Relaxed structures: amorphous C50B18N17H15 at 2.270 g/cm³

A learned potential made each cell by melting and quenching, and DFT then relaxed it at 0 K.

A cell of the glass, at a fixed density (B20C56H17N19), relaxed in r2SCAN+rVV10:
112
Lattice="9.5001 0 0 0 9.5001 0 0 0 9.5001" pbc="T T T"
C 5.308 1.818 -0.001
N 4.196 8.307 0.031
H 0.068 2.859 0.059
H 6.728 8.304 0.201
B 4.787 7.001 0.253
H 2.204 2.766 0.373
C 0.215 3.843 0.502
B 2.67 0.799 0.679
N 4.621 4.149 0.759
H 4.54 3.166 0.958
C 8.964 6.916 0.999
C 8.707 8.44 0.96
C 7.061 0.72 1.087
C 5.603 0.968 1.066
N 2.149 2.069 1.113
C 7.226 8.72 1.088
B 3.346 8.985 1.367
B 3.901 5.082 1.511
N 4.361 6.426 1.471
N 0.658 3.842 1.744
H 8.103 5.241 2.04
B 3.09 6.714 2.05
B 1.276 2.465 2.12
N 2.479 7.959 2.088
C 0.024 9.044 2.052
C 4.84 0.404 2.204
B 1.2 5.194 2.181
N 2.59 5.333 2.174
C 8.315 6.299 2.184
C 7.846 1.295 2.257
C 0.326 6.506 2.309
B 1.069 7.939 2.363
C 6.633 8.155 2.352
C 9.168 0.767 2.52
C 7.154 6.968 2.851
C 5.493 8.753 2.912
C 7.321 2.306 3.034
C 4.823 1.632 3.147
C 0.682 1.566 3.323
C 5.899 2.568 3.255
C 6.321 6.216 3.714
C 8.263 3.101 3.813
C 5.611 3.866 3.793
C 6.622 4.833 3.914
C 3.697 1.805 3.966
C 4.742 8.092 3.95
C 1.529 0.588 4.149
C 0.057 2.674 4.069
C 5.061 6.69 4.144
C 2.927 0.52 4.229
C 7.916 4.412 4.223
C 4.336 4.228 4.279
C 3.426 3.156 4.466
C 3.497 8.623 4.478
C 4.12 5.682 4.625
C 0.902 3.571 4.675
C 0.76 9.065 4.716
H 9.185 9.126 4.684
C 8.752 5.316 4.957
C 0.569 4.865 5.05
C 2.642 7.594 5.061
C 2.936 6.157 5.155
C 2.249 3.491 5.316
C 1.302 7.941 5.268
C 1.95 5.105 5.72
H 0.603 7.224 5.652
H 5.798 3.027 5.786
B 7.919 6.335 5.875
N 7.893 7.713 5.876
N 5.995 2.099 6.153
B 7.39 8.913 6.281
N 8.145 0.716 6.442
B 7.421 1.937 6.429
B 2.206 2.49 6.593
B 4.876 1.474 6.708
C 5.848 8.753 6.8
N 8.13 3.156 6.869
N 0.906 2.039 6.984
B 0.035 3.277 7.014
H 4.106 3.363 6.97
N 7.193 5.577 7.006
N 5.497 7.494 7.058
N 4.857 0.108 7.212
N 3.72 2.443 7.209
C 1.732 5.181 7.212
H 0.265 6.729 7.255
H 4.509 7.431 7.291
B 9.267 1.142 7.356
B 7.317 4.217 7.474
H 2.633 7.065 7.642
H 1.113 8.933 7.616
C 0.682 4.509 7.743
B 6.201 6.357 7.669
H 3.67 5.658 7.782
C 2.66 6.026 7.975
H 8.423 7.555 7.981
C 9.435 7.193 8.163
C 0.76 8.422 8.52
B 4.046 9.268 8.489
B 4.001 1.905 8.631
N 6.512 3.732 8.587
N 3.095 0.821 8.801
C 8.814 0.898 8.833
N 5.613 6.043 8.942
H 2.469 6 9.046
C 6.599 2.385 9.053
C 0.171 4.925 9.076
H 1.646 8.157 9.101
B 5.608 4.628 9.32
C 9.357 6.246 9.28
C 9.291 9.212 9.305
C 7.603 1.468 9.382

A cell of the glass, at a fixed density (B20C56H17N19), relaxed in r2SCAN+rVV10:
112
Lattice="9.5001 0 0 0 9.5001 0 0 0 9.5001" pbc="T T T"
B 5.473 1.236 0.049
N 1.709 7.821 0.011
N 9.403 0.075 0.124
N 4.845 9.438 0.149
N 6.893 1.327 0.154
C 5.414 4.523 0.294
B 5.171 6.03 0.267
B 3.222 7.719 0.258
H 9.412 1.063 0.377
C 4.476 2.358 0.554
N 6.027 6.972 0.836
C 3.029 1.909 0.853
H 1.558 4.126 0.877
H 7.465 5.441 0.93
C 6.438 3.716 1.041
C 9.004 3.995 1.056
C 8.479 7.354 1.203
C 0.775 4.658 1.403
C 7.004 7.571 1.43
B 9.321 8.69 1.352
C 7.63 4.569 1.531
C 4.666 9.182 1.584
B 6.679 1.412 1.798
C 2.325 2.554 1.809
C 5.614 2.61 1.777
C 3.806 8.175 1.758
B 9.187 2.589 1.923
N 0.983 2 2.092
C 1.346 5.539 2.25
C 5.802 0.166 2.461
N 2.679 5.238 2.462
C 6.791 8.565 2.516
N 0.608 8.983 2.474
N 8.003 1.931 2.564
B 1.27 0.709 2.794
B 2.893 3.706 2.816
B 8.642 6.559 2.812
C 7.932 5.077 2.935
C 3.65 6.002 2.9
C 4.438 3.915 3.104
C 3.692 7.465 3.091
C 5.169 2.767 3.189
C 4.787 5.219 3.239
C 0.717 6.389 3.209
H 8.757 4.444 3.273
H 2.682 7.741 3.428
B 0.403 7.867 3.422
C 7.53 8.719 3.639
N 2.221 0.799 3.827
C 5.609 0.532 4.024
B 7.862 1.841 3.982
C 8.469 7.704 3.971
N 7.008 4.961 4.112
C 5.828 5.646 4.088
C 5.178 1.926 4.231
N 2.315 3.371 4.185
H 0.709 5.89 4.192
C 4.666 7.749 4.271
C 7.122 0.424 4.475
B 2.345 2.013 4.592
C 5.528 6.817 4.807
B 2.945 0.02 4.914
H 2.484 4.045 4.925
H 8.332 7.223 4.926
C 4.617 9.11 4.888
N 8.298 2.958 5.013
B 7.921 4.375 5.1
H 2.845 7.367 5.209
N 2.292 8.178 5.457
C 4.981 2.332 5.644
H 6.171 7.114 5.629
C 7.4 0.191 5.928
C 2.717 1.358 5.992
C 9.323 2.81 5.995
H 5.861 2.781 6.112
N 8.779 5.023 6.105
C 8.819 0.368 6.362
C 0.148 1.491 6.41
C 5.035 9.042 6.406
C 3.977 1.963 6.465
C 0.132 4.05 6.621
N 9.314 7.506 6.701
B 2.592 8.6 6.774
C 0.077 8.725 6.821
C 6.424 9.256 6.778
C 1.505 1.161 6.999
B 8.753 6.28 6.954
H 3.745 4.113 7.432
C 4.038 8.756 7.371
N 1.343 9.214 7.44
H 4.152 2.112 7.523
H 7.911 2.836 7.496
H 6.675 9.093 7.825
C 0.815 4.323 8
C 1.931 1.857 8.233
B 2.028 3.358 8.252
N 7.91 3.258 8.413
C 1.507 5.687 8.436
C 8.163 6.275 8.385
C 3.35 4.141 8.477
H 7.111 6.078 8.546
C 2.915 5.529 8.714
C 4.092 8.741 8.829
B 9.038 3.896 8.96
H 8.588 9.466 9.016
C 0.916 6.794 9.074
B 1.351 9.225 9.07
C 2.271 1.094 9.303
N 3.745 6.36 9.336
B 7.097 2.741 9.449
C 4.432 3.699 9.384
C 8.942 6.778 9.381

A cell of the glass, at a fixed density (B20C56H17N19), relaxed in r2SCAN+rVV10:
112
Lattice="9.5001 0 0 0 9.5001 0 0 0 9.5001" pbc="T T T"
N 7.697 0.1 0.021
H 8.522 2.851 0.083
C 0.258 6.506 0.055
C 7.631 5.247 0.157
N 3.757 6.152 0.233
B 5.34 1.969 0.262
C 2.253 2.583 0.332
C 2.623 6.891 0.423
B 6.556 8.837 0.434
C 6.058 3.371 0.538
C 9.298 2.215 0.555
B 4.839 7.108 0.641
N 2.35 4.019 0.653
H 4.216 0.457 0.768
B 8.259 1.046 0.894
H 2.301 1.973 1.243
C 0.02 7.186 1.246
N 4.881 0.957 1.376
C 7.484 5.807 1.415
C 2.385 7.841 1.433
C 5.884 3.961 1.829
C 1.023 8.008 1.821
C 5.826 9.19 1.785
C 9.433 2.764 1.911
B 1.933 4.388 1.921
C 8.312 6.902 1.899
C 6.452 5.243 2.127
C 4.859 7.956 2.094
H 3.547 5.514 2.186
C 3.407 8.462 2.186
N 7.733 1.282 2.253
N 0.732 3.72 2.534
B 4.046 1.288 2.661
N 2.67 5.325 2.661
B 6.665 0.496 2.843
C 8.499 2.297 2.778
C 3.081 0.116 2.928
C 5.041 3.627 2.988
C 0.748 8.765 2.982
C 8.084 7.525 3.107
C 4.084 2.641 3.304
C 5.971 5.804 3.332
C 5.354 7.2 3.426
C 1.75 0.171 3.507
C 9.019 8.474 3.633
C 0.316 3.897 3.779
B 2.406 6.12 3.752
C 5.228 4.704 3.899
B 6.876 7.083 3.915
C 8.561 3.12 4.003
H 7.728 3.854 4.008
N 6.053 0.606 4.087
H 5.339 9.4 4.2
N 3.184 7.053 4.486
N 1.224 6.135 4.63
C 1.423 0.908 4.684
B 3.436 2.749 4.68
C 4.559 7.226 4.724
B 0.95 4.762 4.878
C 8.783 9.103 4.881
H 5.805 2.471 5
H 8.537 2.623 4.969
C 4.723 4.795 5.147
C 6.088 1.45 5.248
C 0.189 0.595 5.285
H 4.709 8.168 5.258
B 2.074 7.172 5.352
C 7.059 7.399 5.404
C 2.428 1.793 5.467
N 3.955 3.772 5.612
H 7.094 1.489 5.681
C 5.01 6.106 5.795
H 9.325 6.505 5.829
C 7.743 8.561 5.754
N 1.117 4.163 6.176
C 6.458 6.332 6.2
C 5.197 0.837 6.304
H 9.487 1.014 6.258
C 3.472 0.875 6.36
N 1.849 8.092 6.395
B 1.52 2.77 6.498
H 4.381 6.288 6.679
N 0.067 6.479 6.824
B 3.048 8.928 6.85
B 4.076 3.281 6.979
C 7.2 5.506 7.003
C 7.281 9.057 7.044
B 1.12 5.272 7.109
B 0.681 7.894 7.142
C 5.886 9.273 7.107
C 4.437 1.741 7.207
H 5.909 3.773 7.241
H 7.608 3.424 7.272
H 9.211 2.281 7.547
C 6.853 4.152 7.619
C 8.461 5.962 7.553
N 3.845 8.182 7.683
C 0.78 2.331 7.802
C 5.1 8.44 8.02
N 0.085 8.802 8.065
N 3.708 3.777 8.225
N 1.951 5.535 8.182
B 8.215 9.118 8.241
N 4.49 1.51 8.645
H 0.745 9.253 8.692
B 3.499 2.536 8.944
C 8.662 5.853 8.881
B 3.053 4.852 9.007
C 0.966 2.276 9.125
C 6.812 4.211 9.142
C 1.555 6.478 9.102
C 5.675 7.886 9.168

A cell of the glass, at a fixed density (B21C56H16N19), relaxed in r2SCAN+rVV10:
112
Lattice="9.5265 0 0 0 9.5265 0 0 0 9.5265" pbc="T T T"
C 6.773 3.248 0.01
B 7.603 8.168 0.046
C 1.321 2.121 0.368
C 0.35 9.362 0.398
C 6.389 5.829 0.541
C 4.758 7.571 0.484
C 9.4 2.534 0.562
C 3.578 0.248 0.7
C 7 2.26 0.97
C 5.232 6.383 1.063
C 4.52 8.836 1.098
H 8.936 4.989 1.161
C 8.339 2.009 1.376
N 7.182 8.37 1.377
C 3.499 1.511 1.451
C 2.302 2.243 1.519
C 6.025 1.379 1.667
B 7.049 5.155 1.781
N 0.559 9.241 1.802
B 5.986 9.248 1.801
C 4.752 1.987 1.949
N 8.408 4.907 2.02
B 1.275 8.096 2.044
N 1.855 6.991 2.194
N 1.164 4.573 2.3
B 2.131 5.645 2.319
C 4.876 5.837 2.422
N 8.347 1.295 2.547
B 1.932 3.355 2.53
C 3.591 5.104 2.571
N 6.042 5.044 2.795
B 7.422 8.078 2.773
B 9.471 0.474 2.886
B 9.381 4.596 3.021
C 4.76 2.949 3.069
C 3.602 3.858 3.136
H 4.763 6.685 3.134
B 6.955 0.968 3.206
H 8.963 6.748 3.284
C 5.941 3.804 3.424
N 6.512 9.019 3.405
N 8.079 7.114 3.609
C 2.454 3.455 3.987
N 0.33 0.26 4.202
N 2.692 0.841 4.201
C 4.866 1.826 4.237
C 4.014 0.563 4.274
C 6.751 3.222 4.319
H 1.682 5.449 4.36
C 6.363 1.781 4.475
B 1.695 9.379 4.548
C 9.148 4.344 4.622
B 7.393 6.369 4.648
B 2.603 2.183 4.742
B 5.905 8.514 4.828
C 4.397 8.871 4.761
H 9.329 0.724 4.938
C 1.988 4.551 4.916
H 4.504 2.432 5.089
C 7.843 3.734 5.119
C 6.067 6.945 5.165
N 2.1 8.224 5.23
C 8.102 5.183 5.404
C 3.399 8.104 5.407
C 0.754 4.058 5.637
C 3.057 5.127 5.734
H 8.973 8.492 5.687
B 6.541 1.102 5.943
C 5.128 6.337 5.949
H 8.042 3.089 5.968
B 4.554 4.874 6.03
N 6.527 9.235 6.041
N 2.532 2.32 6.161
B 1.048 2.607 6.243
C 3.903 7.151 6.499
N 4.737 3.56 6.578
C 2.783 6.068 6.655
C 8.606 8.349 6.695
N 0.261 1.737 6.912
C 8.583 5.442 6.877
H 8.732 6.525 6.901
B 3.418 3.026 6.953
C 0.505 4.845 6.967
B 7.104 8.26 6.967
N 6.53 1.895 7.158
H 0.965 7.003 7.218
C 1.46 6.046 7.352
H 2.099 8.581 7.417
B 5.691 2.971 7.497
B 0.566 0.702 7.744
C 9.271 8.92 7.733
C 4.062 7.964 7.8
H 6.972 1.429 7.947
C 7.702 5.199 8.111
C 2.886 8.646 8.16
C 6.597 7.607 8.326
N 3.003 3.01 8.39
C 0.774 4.135 8.427
C 5.158 7.79 8.647
C 1.779 3.095 8.799
C 1.396 5.565 8.828
C 6.95 6.172 8.75
N 5.533 3.353 8.886
C 7.84 3.96 8.892
H 3.642 2.49 9.004
C 9.117 3.523 9.134
H 5.026 4.214 9.058
C 8.984 8.672 9.14
C 2.648 0.009 9.19
C 1.315 0.723 9.18
H 2.35 5.5 9.355
H 0.7 6.16 9.421

A cell of the glass, at a fixed density (B20C56H17N19), relaxed in r2SCAN+rVV10:
112
Lattice="9.5001 0 0 0 9.5001 0 0 0 9.5001" pbc="T T T"
C 1.135 2.164 0.051
C 6.538 6.73 0.085
N 2.644 7.728 0.142
B 3.074 9.122 0.078
C 5.166 6.216 0.18
C 0.302 1.126 0.497
C 7.316 2.96 0.515
N 7.864 4.132 0.544
C 2.601 4.112 0.616
H 0.539 5.527 0.939
H 4.66 2.284 1.016
C 1.76 2.998 0.998
C 7.919 8.501 1.095
C 6.886 7.554 1.259
C 4.607 5.766 1.42
B 2.127 8 1.455
N 2.708 9.408 1.53
B 3.399 4.839 1.687
B 8.21 4.836 1.716
N 9.358 5.72 1.668
H 2.1 0.689 1.772
C 9.325 1.05 1.825
C 6.738 2.262 1.772
C 5.204 2.43 1.965
H 3.545 0.008 2.111
C 6.922 0.802 2.08
C 8.222 0.044 2.166
H 4.975 3.425 2.31
C 1.364 2.874 2.376
C 6.052 7.411 2.421
N 1.301 7.571 2.491
C 5.28 6.18 2.562
B 0.109 6.758 2.559
C 5.808 0.303 2.714
C 0.274 2.007 2.754
C 4.841 1.317 2.921
B 7.289 2.955 3.119
C 7.696 4.449 3.111
C 3.187 4.339 3.161
C 5.565 8.485 3.194
H 1.365 8.218 3.273
C 2.011 3.588 3.416
N 8.677 7.268 3.592
B 8.357 8.709 3.572
C 3.83 1.123 3.83
C 5.103 5.582 3.823
H 3.069 1.877 3.929
B 8.995 2.451 4.02
N 7.547 2.122 4.236
C 4.197 4.599 4.165
C 4.552 8.352 4.211
C 7.955 5.056 4.329
H 5.777 5.899 4.602
C 8.176 6.433 4.583
C 3.694 9.379 4.557
H 4.455 7.395 4.691
B 1.325 3.816 4.785
H 2.673 6.721 4.85
N 8.064 9.258 4.829
N 9.455 3.398 4.987
H 4.723 2.753 5.136
B 7.692 1.113 5.2
C 4.495 3.771 5.484
C 8.338 4.205 5.476
C 2.622 9.288 5.612
H 2.585 1.867 5.68
N 2.178 6.853 5.725
N 2.065 4.432 5.813
N 7.856 6.963 5.799
B 7.765 8.368 5.925
C 2.185 0.964 6.116
C 2.001 8.088 6.209
B 5.813 4.316 6.29
B 3.159 3.708 6.37
H 0.245 1.344 6.537
N 7.325 3.684 6.497
B 1.864 5.657 6.501
H 4.485 7.294 6.589
N 7.579 1.249 6.65
C 8.203 4.815 6.821
C 5.98 5.645 6.807
H 5.551 2.339 6.94
C 7.394 6.035 6.964
C 1.151 1.145 7.146
H 8.272 8.706 7.087
B 7.137 9.455 7.108
C 5.097 6.732 7.293
C 1.097 8.179 7.323
N 4.915 1.764 7.446
B 7.898 2.508 7.466
C 9.486 3.182 7.74
C 9.364 4.527 7.659
C 0.757 5.71 7.688
C 2.693 3.093 7.84
C 0.362 7.079 7.857
C 0.784 9.432 7.884
C 1.257 2.42 8.045
B 5.005 0.491 8.053
B 3.7 1.928 8.13
N 6.112 9.121 8.105
C 2.235 5.612 8.174
B 5.905 7.704 8.236
B 7.539 6.622 8.445
C 4.376 6.463 8.56
N 3.693 0.498 8.703
C 2.623 4.308 8.71
C 2.967 6.681 8.748
N 8.779 7.363 8.664
N 7.231 2.297 8.844
H 6.832 1.377 8.977
C 0.121 0.017 9.112
C 8.786 8.451 9.489

A cell of the glass, at a fixed density (B20C56H17N19), relaxed in r2SCAN+rVV10:
112
Lattice="9.5001 0 0 0 9.5001 0 0 0 9.5001" pbc="T T T"
N 3.617 5.256 0.433
B 3.772 3.886 0.573
H 8.611 5.391 0.74
C 9.417 6.085 0.908
B 7.241 7.067 0.925
N 7.77 8.455 0.933
C 7.354 3.465 1.045
N 0.419 0.112 1.125
H 8.414 3.724 1.073
C 3.331 8.685 1.08
C 2.899 0.666 1.176
H 3.231 5.817 1.174
C 2.199 7.712 1.213
N 3.12 3.088 1.623
B 1.409 0.913 1.722
B 8.678 9.328 1.747
H 4.152 8.466 1.768
H 6.136 0.909 1.869
B 3.487 1.76 2.067
N 6.541 6.483 2.056
C 0.206 6.624 2.14
C 6.53 3.953 2.194
B 1.862 3.195 2.313
C 1.351 7.443 2.276
H 1.999 5.274 2.374
C 6.074 5.235 2.534
N 1.019 2.026 2.555
N 6.03 0.302 2.674
N 1.475 4.485 2.738
H 6.338 7.201 2.758
N 8.427 0.66 2.89
B 9.19 1.856 3.167
C 6.224 3.034 3.336
B 4.892 0.41 3.508
B 7.16 0.372 3.544
C 0.467 4.825 3.501
C 4.836 2.925 3.634
C 5.067 5.307 3.64
C 9.376 6.198 3.559
C 1.452 7.897 3.609
C 4.062 1.686 3.657
H 2.061 8.737 3.879
C 4.316 4.133 3.989
C 8.47 2.916 4.063
C 8.946 4.198 4.204
H 7.251 5.534 4.206
C 4.711 6.459 4.347
N 4.582 8.791 4.28
C 7.049 2.734 4.405
C 0.613 7.184 4.383
C 5.443 7.694 4.381
C 8.284 5.534 4.522
C 3.015 1.66 4.718
C 3.184 4.108 4.858
C 7.253 9.204 4.941
C 6.667 7.947 5.013
C 2.51 2.906 5.186
C 3.581 6.455 5.209
B 3.542 8.798 5.231
C 2.611 0.467 5.314
C 2.784 5.311 5.449
C 8.407 0.061 5.719
B 1.188 0.385 5.798
C 0.152 7.255 5.774
C 8.385 6.266 5.888
N 3.319 7.583 5.943
C 0.038 8.785 5.94
B 6.589 2.732 5.995
C 1.365 2.919 6.047
C 0.552 1.741 6.064
C 7.081 7.001 6.063
C 8.663 1.475 6.158
H 6.299 6.261 6.239
C 1.668 5.337 6.315
N 5.495 3.358 6.609
C 1.024 4.16 6.647
N 7.663 2.162 6.798
C 1.118 6.649 6.824
H 7.138 7.618 6.969
B 2.452 7.366 7.095
H 3.717 0.486 7.399
B 8.477 5.416 7.393
C 9.365 4.158 7.512
H 1.448 1.063 7.62
B 4.88 3.781 7.704
H 4.173 5.187 7.718
C 0.159 6.455 7.966
H 8.996 7.346 7.983
N 7.213 5.524 8.151
B 8.058 2.211 8.372
H 0.683 2.645 8.44
N 9.304 3.15 8.378
C 3.825 0.415 8.487
C 2.943 7.389 8.511
N 1.492 0.699 8.56
B 4.042 6.018 8.732
N 8.459 0.751 8.78
N 5.202 0.862 8.829
C 5.432 6.781 8.907
N 4.53 3.268 8.986
C 5.213 8.124 8.967
C 6.008 9.283 8.954
H 2.776 2.195 9.104
B 5.548 2.244 9.132
C 6.806 6.319 9.054
C 3.796 8.512 9.06
B 0.298 0.459 9.24
C 2.723 1.124 9.2
C 0.705 6.45 9.314
B 7.517 9.331 9.294
C 6.971 2.685 9.499
C 1.886 7.156 9.499
